Relaxed structures from a DFT study of Ti at the Σ3 (111)[1-10] symmetric tilt grain boundary in bcc Mo

They can include metastable forms and reference structures, such as a clean host or a free molecule. Learned potentials proposed many of the starting structures, and made any amorphous part.

A periodic cell (119 Mo and 1 Ti atoms), relaxed in r2SCAN with the first 20 atoms held:
120
Lattice="8.9117 0 0 4.4559 7.7178 0 0 0 27.8113" pbc="T T T"
Mo 3.343 1.931 0.007
Mo 7.799 1.931 0.007
Mo 5.571 5.79 0.007
Mo 10.027 5.79 0.007
Mo 1.059 0.777 1.217
Mo 5.514 0.777 1.217
Mo 3.287 4.636 1.217
Mo 7.742 4.636 1.217
Mo 5.517 3.34 1.918
Mo 9.973 3.34 1.918
Mo 7.745 7.199 1.918
Mo 12.201 7.199 1.918
Mo 5.622 3.091 25.906
Mo 10.078 3.091 25.906
Mo 7.85 6.95 25.906
Mo 12.306 6.95 25.906
Mo 1.17 0.511 26.603
Mo 5.626 0.511 26.603
Mo 3.398 4.37 26.603
Mo 7.854 4.37 26.603
Mo 3.286 2.065 2.864
Mo 7.738 2.065 2.864
Mo 5.513 5.921 2.864
Mo 9.968 5.923 2.862
Mo 1.06 0.77 3.79
Mo 5.516 0.771 3.791
Mo 3.288 4.629 3.791
Mo 7.744 4.629 3.791
Mo 9.969 3.349 4.685
Mo 5.513 3.35 4.697
Mo 7.74 7.209 4.685
Mo 12.197 7.209 4.685
Mo 3.282 2.059 5.582
Mo 7.742 2.059 5.582
Mo 5.512 5.922 5.582
Mo 9.968 5.919 5.588
Mo 1.056 0.775 6.509
Mo 5.513 0.769 6.509
Mo 3.28 4.636 6.509
Mo 7.745 4.636 6.509
Mo 5.512 3.347 7.394
Mo 9.968 3.341 7.404
Mo 7.735 7.21 7.405
Mo 12.202 7.21 7.404
Mo 3.292 2.068 8.339
Mo 7.732 2.068 8.34
Mo 5.512 5.916 8.338
Mo 9.968 5.923 8.341
Mo 1.055 0.776 9.229
Mo 5.511 0.761 9.226
Mo 3.27 4.642 9.225
Mo 7.752 4.642 9.225
Ti 5.513 3.344 10.129
Mo 9.97 3.34 10.127
Mo 7.741 7.199 10.128
Mo 12.199 7.199 10.127
Mo 3.271 2.052 11.063
Mo 7.752 2.053 11.062
Mo 5.513 5.935 11.066
Mo 9.968 5.921 11.062
Mo 1.06 0.767 11.99
Mo 5.517 0.775 11.981
Mo 3.3 4.617 11.983
Mo 7.733 4.617 11.983
Mo 5.514 3.34 12.704
Mo 9.969 3.351 12.711
Mo 7.75 7.196 12.712
Mo 12.188 7.195 12.712
Mo 3.34 1.926 13.905
Mo 7.802 1.925 13.906
Mo 5.57 5.787 13.904
Mo 10.026 5.787 13.896
Mo 5.63 3.081 15.122
Mo 10.086 3.08 15.132
Mo 7.852 6.942 15.135
Mo 12.317 6.941 15.134
Mo 1.17 0.518 15.83
Mo 5.626 0.517 15.823
Mo 3.402 4.374 15.824
Mo 7.852 4.374 15.823
Mo 3.405 1.795 16.765
Mo 7.856 1.795 16.765
Mo 5.63 5.649 16.766
Mo 10.086 5.653 16.764
Mo 5.627 3.085 17.7
Mo 10.083 3.087 17.7
Mo 7.855 6.945 17.7
Mo 12.311 6.945 17.7
Mo 1.175 0.507 18.59
Mo 5.631 0.506 18.589
Mo 3.402 4.366 18.59
Mo 7.859 4.366 18.589
Mo 3.401 1.795 19.492
Mo 7.858 1.795 19.492
Mo 5.629 5.655 19.492
Mo 10.085 5.655 19.491
Mo 5.628 3.081 20.411
Mo 10.084 3.081 20.413
Mo 7.856 6.94 20.413
Mo 12.312 6.94 20.413
Mo 1.173 0.507 21.318
Mo 5.629 0.508 21.318
Mo 3.401 4.367 21.317
Mo 7.856 4.366 21.318
Mo 3.401 1.791 22.238
Mo 7.856 1.791 22.238
Mo 5.629 5.649 22.238
Mo 10.085 5.65 22.238
Mo 5.628 3.079 23.141
Mo 10.084 3.079 23.141
Mo 7.856 6.937 23.141
Mo 12.312 6.937 23.141
Mo 1.169 0.515 24.032
Mo 5.625 0.515 24.032
Mo 3.397 4.374 24.032
Mo 7.854 4.374 24.032
Mo 3.4 1.792 24.964
Mo 7.855 1.792 24.964
Mo 5.628 5.651 24.964
Mo 10.083 5.651 24.964

A slab (119 Mo and 1 Ti atoms), relaxed in r2SCAN with the first 20 atoms held:
120
Lattice="8.9117 0 0 4.4559 7.7178 0 0 0 39.11" pbc="T T F"
Mo 5.629 3.098 18.113
Mo 10.085 3.098 18.113
Mo 7.857 6.957 18.113
Mo 12.313 6.957 18.113
Mo 1.177 0.522 18.783
Mo 5.633 0.522 18.783
Mo 3.405 4.381 18.783
Mo 7.861 4.381 18.783
Mo 3.335 1.945 20.019
Mo 7.791 1.945 20.019
Mo 5.563 5.804 20.019
Mo 10.019 5.804 20.019
Mo 1.04 0.786 21.205
Mo 5.496 0.786 21.205
Mo 3.268 4.644 21.205
Mo 7.724 4.644 21.205
Mo 5.498 3.351 21.928
Mo 9.954 3.351 21.928
Mo 7.726 7.21 21.928
Mo 12.182 7.21 21.928
Mo 3.383 1.787 6.507
Mo 7.883 1.786 6.507
Mo 5.633 5.688 6.506
Mo 10.088 5.662 6.482
Mo 5.633 3.093 7.202
Mo 10.089 3.127 7.222
Mo 7.891 6.933 7.225
Mo 12.287 6.933 7.225
Ti 1.177 0.522 7.908
Mo 5.633 0.516 7.962
Mo 3.402 4.379 7.961
Mo 7.864 4.379 7.961
Mo 3.413 1.81 8.949
Mo 7.853 1.81 8.95
Mo 5.633 5.655 8.949
Mo 10.089 5.664 8.96
Mo 5.633 3.091 9.818
Mo 10.089 3.08 9.847
Mo 7.852 6.955 9.848
Mo 12.327 6.955 9.848
Mo 1.177 0.52 10.793
Mo 5.633 0.514 10.794
Mo 3.401 4.381 10.793
Mo 7.866 4.381 10.794
Mo 3.416 1.812 11.689
Mo 7.851 1.812 11.689
Mo 5.633 5.655 11.688
Mo 10.089 5.665 11.692
Mo 5.634 3.091 12.611
Mo 10.09 3.091 12.616
Mo 7.863 6.949 12.616
Mo 12.317 6.949 12.616
Mo 1.178 0.518 13.493
Mo 5.634 0.516 13.51
Mo 3.404 4.378 13.51
Mo 7.864 4.378 13.51
Mo 3.406 1.802 14.419
Mo 7.863 1.802 14.419
Mo 5.635 5.662 14.42
Mo 10.09 5.661 14.42
Mo 5.635 3.09 15.32
Mo 10.091 3.086 15.318
Mo 7.86 6.951 15.318
Mo 12.322 6.951 15.318
Mo 1.176 0.525 16.222
Mo 5.632 0.525 16.22
Mo 3.403 4.384 16.22
Mo 7.86 4.384 16.22
Mo 10.091 5.661 17.149
Mo 3.407 1.802 17.152
Mo 7.863 1.802 17.153
Mo 5.635 5.66 17.153
Mo 3.266 2.074 22.866
Mo 7.722 2.074 22.866
Mo 5.494 5.932 22.866
Mo 9.95 5.932 22.866
Mo 1.042 0.782 23.799
Mo 5.497 0.782 23.799
Mo 3.27 4.641 23.799
Mo 7.725 4.641 23.799
Mo 5.494 3.359 24.684
Mo 9.95 3.359 24.684
Mo 7.722 7.218 24.684
Mo 12.178 7.218 24.684
Mo 3.266 2.071 25.587
Mo 7.722 2.071 25.587
Mo 5.494 5.93 25.587
Mo 9.95 5.93 25.587
Mo 1.039 0.783 26.494
Mo 5.495 0.783 26.493
Mo 3.267 4.642 26.493
Mo 7.723 4.642 26.493
Mo 5.495 3.358 27.411
Mo 9.951 3.358 27.411
Mo 7.723 7.217 27.41
Mo 12.179 7.217 27.41
Mo 3.267 2.072 28.324
Mo 7.722 2.072 28.324
Mo 5.495 5.931 28.324
Mo 9.95 5.931 28.324
Mo 1.039 0.783 29.259
Mo 5.495 0.783 29.259
Mo 3.267 4.642 29.259
Mo 7.723 4.642 29.259
Mo 5.495 3.356 30.152
Mo 9.951 3.356 30.152
Mo 7.723 7.215 30.152
Mo 12.179 7.215 30.152
Mo 3.267 2.067 31.157
Mo 7.723 2.067 31.157
Mo 5.495 5.926 31.157
Mo 9.951 5.926 31.158
Mo 1.039 0.783 31.881
Mo 5.495 0.783 31.881
Mo 3.267 4.641 31.881
Mo 7.723 4.641 31.881
Mo 5.495 3.35 32.605
Mo 9.951 3.35 32.605
Mo 7.723 7.209 32.605
Mo 12.179 7.209 32.605

A slab (119 Mo and 1 Ti atoms), relaxed in r2SCAN with the first 20 atoms held:
120
Lattice="8.9117 0 0 4.4559 7.7178 0 0 0 39.11" pbc="T T F"
Mo 5.629 3.098 18.113
Mo 10.085 3.098 18.113
Mo 7.857 6.957 18.113
Mo 12.313 6.957 18.113
Mo 1.177 0.522 18.783
Mo 5.633 0.522 18.783
Mo 3.405 4.381 18.783
Mo 7.861 4.381 18.783
Mo 3.335 1.945 20.019
Mo 7.791 1.945 20.019
Mo 5.563 5.804 20.019
Mo 10.019 5.804 20.019
Mo 1.04 0.786 21.205
Mo 5.496 0.786 21.205
Mo 3.268 4.644 21.205
Mo 7.724 4.644 21.205
Mo 5.498 3.351 21.928
Mo 9.954 3.351 21.928
Mo 7.726 7.21 21.928
Mo 12.182 7.21 21.928
Ti 3.405 1.799 6.401
Mo 7.86 1.774 6.502
Mo 5.609 5.669 6.502
Mo 10.111 5.67 6.503
Mo 5.656 3.102 7.24
Mo 10.065 3.101 7.24
Mo 7.86 6.92 7.239
Mo 12.317 6.949 7.232
Mo 1.208 0.533 7.94
Mo 5.602 0.533 7.94
Mo 3.405 4.338 7.939
Mo 7.861 4.376 7.939
Mo 3.405 1.802 8.97
Mo 7.861 1.788 8.955
Mo 5.619 5.669 8.955
Mo 10.102 5.669 8.955
Mo 5.643 3.094 9.842
Mo 10.079 3.094 9.842
Mo 7.861 6.936 9.841
Mo 12.317 6.948 9.841
Mo 1.171 0.513 10.795
Mo 5.639 0.513 10.795
Mo 3.405 4.383 10.794
Mo 7.861 4.376 10.783
Mo 3.405 1.804 11.66
Mo 7.861 1.801 11.691
Mo 5.63 5.665 11.691
Mo 10.093 5.665 11.691
Mo 5.632 3.087 12.612
Mo 10.091 3.087 12.612
Mo 7.862 6.949 12.612
Mo 12.317 6.947 12.617
Mo 1.185 0.52 13.504
Mo 5.627 0.52 13.504
Mo 3.406 4.367 13.504
Mo 7.862 4.375 13.505
Mo 3.406 1.801 14.427
Mo 7.862 1.801 14.421
Mo 5.635 5.659 14.421
Mo 10.09 5.659 14.421
Mo 5.636 3.09 15.317
Mo 10.089 3.09 15.317
Mo 7.863 6.946 15.317
Mo 12.319 6.948 15.313
Mo 1.174 0.523 16.222
Mo 5.633 0.523 16.223
Mo 3.404 4.385 16.222
Mo 7.86 4.383 16.22
Mo 3.407 1.801 17.147
Mo 7.863 1.801 17.151
Mo 5.634 5.661 17.151
Mo 10.091 5.661 17.151
Mo 3.266 2.073 22.867
Mo 7.722 2.073 22.866
Mo 5.494 5.932 22.866
Mo 9.95 5.932 22.866
Mo 1.042 0.782 23.799
Mo 5.497 0.782 23.799
Mo 3.27 4.641 23.799
Mo 7.725 4.641 23.8
Mo 5.494 3.359 24.684
Mo 9.95 3.359 24.684
Mo 7.721 7.218 24.685
Mo 12.177 7.218 24.684
Mo 3.266 2.07 25.587
Mo 7.722 2.07 25.587
Mo 5.494 5.929 25.587
Mo 9.95 5.929 25.587
Mo 1.039 0.783 26.494
Mo 5.495 0.783 26.494
Mo 3.267 4.641 26.494
Mo 7.722 4.641 26.494
Mo 5.495 3.357 27.411
Mo 9.951 3.357 27.411
Mo 7.723 7.216 27.411
Mo 12.179 7.216 27.411
Mo 3.266 2.071 28.326
Mo 7.722 2.071 28.325
Mo 5.494 5.93 28.325
Mo 9.95 5.93 28.325
Mo 1.039 0.782 29.259
Mo 5.494 0.782 29.259
Mo 3.267 4.641 29.259
Mo 7.722 4.64 29.259
Mo 5.495 3.355 30.153
Mo 9.95 3.355 30.153
Mo 7.722 7.213 30.153
Mo 12.178 7.213 30.153
Mo 3.267 2.065 31.158
Mo 7.723 2.065 31.158
Mo 5.495 5.924 31.158
Mo 9.951 5.924 31.158
Mo 1.039 0.781 31.882
Mo 5.495 0.781 31.882
Mo 3.267 4.64 31.882
Mo 7.722 4.64 31.882
Mo 5.495 3.348 32.607
Mo 9.95 3.348 32.607
Mo 7.723 7.207 32.607
Mo 12.178 7.207 32.607

A slab (120 Mo and 1 Ti atoms), relaxed in r2SCAN with the first 20 atoms held:
121
Lattice="8.9117 0 0 4.4559 7.7178 0 0 0 39.11" pbc="T T F"
Mo 5.629 3.098 18.113
Mo 10.085 3.098 18.113
Mo 7.857 6.957 18.113
Mo 12.313 6.957 18.113
Mo 1.177 0.522 18.783
Mo 5.633 0.522 18.783
Mo 3.405 4.381 18.783
Mo 7.861 4.381 18.783
Mo 3.335 1.945 20.019
Mo 7.791 1.945 20.019
Mo 5.563 5.804 20.019
Mo 10.019 5.804 20.019
Mo 1.04 0.786 21.205
Mo 5.496 0.786 21.205
Mo 3.268 4.644 21.205
Mo 7.724 4.644 21.205
Mo 5.498 3.351 21.928
Mo 9.954 3.351 21.928
Mo 7.726 7.21 21.928
Mo 12.182 7.21 21.928
Mo 3.402 1.787 6.502
Mo 7.858 1.787 6.503
Mo 5.63 5.646 6.503
Mo 10.086 5.646 6.503
Mo 5.631 3.079 7.223
Mo 10.087 3.079 7.223
Mo 7.859 6.937 7.223
Mo 12.315 6.937 7.223
Mo 1.175 0.505 7.933
Mo 5.631 0.505 7.933
Mo 3.403 4.364 7.933
Mo 7.859 4.364 7.933
Mo 3.403 1.794 8.954
Mo 7.859 1.794 8.954
Mo 5.631 5.652 8.954
Mo 10.087 5.652 8.954
Mo 5.631 3.08 9.841
Mo 10.087 3.08 9.841
Mo 7.859 6.939 9.841
Mo 12.315 6.939 9.842
Mo 1.176 0.509 10.789
Mo 5.632 0.509 10.789
Mo 3.404 4.368 10.789
Mo 7.86 4.368 10.789
Mo 3.404 1.797 11.691
Mo 7.86 1.797 11.691
Mo 5.632 5.656 11.691
Mo 10.088 5.656 11.691
Mo 5.632 3.082 12.615
Mo 10.088 3.082 12.615
Mo 7.86 6.94 12.615
Mo 12.316 6.94 12.615
Mo 1.177 0.51 13.51
Mo 5.633 0.51 13.51
Mo 3.405 4.369 13.51
Mo 7.861 4.369 13.51
Mo 3.406 1.796 14.421
Mo 7.861 1.796 14.42
Mo 5.633 5.655 14.421
Mo 10.089 5.655 14.42
Mo 5.634 3.085 15.32
Mo 10.09 3.085 15.32
Mo 7.862 6.944 15.32
Mo 12.318 6.944 15.32
Mo 1.175 0.521 16.221
Mo 5.631 0.521 16.221
Mo 3.403 4.38 16.221
Mo 7.859 4.38 16.22
Mo 3.407 1.8 17.154
Mo 7.862 1.8 17.154
Mo 5.635 5.659 17.154
Mo 10.09 5.659 17.154
Mo 3.266 2.074 22.865
Mo 7.722 2.074 22.869
Mo 5.495 5.932 22.869
Mo 9.949 5.932 22.869
Mo 1.042 0.781 23.795
Mo 5.498 0.781 23.795
Mo 3.27 4.641 23.795
Mo 7.726 4.64 23.796
Mo 5.493 3.358 24.691
Mo 9.952 3.358 24.69
Mo 7.722 7.219 24.69
Mo 12.178 7.218 24.687
Mo 3.267 2.071 25.582
Mo 7.723 2.073 25.585
Mo 5.496 5.928 25.584
Mo 9.949 5.928 25.584
Mo 1.034 0.78 26.507
Mo 5.502 0.78 26.507
Mo 3.268 4.649 26.506
Mo 7.724 4.642 26.499
Mo 5.494 3.356 27.411
Mo 9.954 3.356 27.411
Mo 7.724 7.217 27.409
Mo 12.18 7.216 27.402
Mo 3.268 2.07 28.317
Mo 7.724 2.076 28.334
Mo 5.499 5.928 28.333
Mo 9.948 5.928 28.333
Mo 1.025 0.774 29.242
Mo 5.511 0.774 29.242
Mo 3.268 4.66 29.242
Mo 7.724 4.642 29.253
Mo 5.485 3.35 30.17
Mo 9.963 3.35 30.17
Mo 7.724 7.228 30.169
Mo 12.18 7.215 30.173
Mo 3.269 2.068 31.031
Mo 7.725 2.074 31.127
Mo 5.502 5.922 31.126
Mo 9.947 5.922 31.126
Mo 1.026 0.775 31.921
Mo 5.511 0.776 31.921
Mo 7.725 4.643 31.881
Mo 3.269 4.657 31.923
Mo 5.494 3.352 32.669
Mo 9.956 3.352 32.669
Mo 7.725 7.217 32.667
Mo 12.18 7.213 32.666
Ti 3.268 2.067 33.513
